Relaxed crystal structures

GeCl (R-3m), relaxed in r2SCAN:
{"group": "R-3m", "cell": {"a": 4.113, "c": 23.943}, "sites": [["Ge", "6c", 0, 0, 0.181], ["Cl", "6c", 0, 0, 0.2713]]}
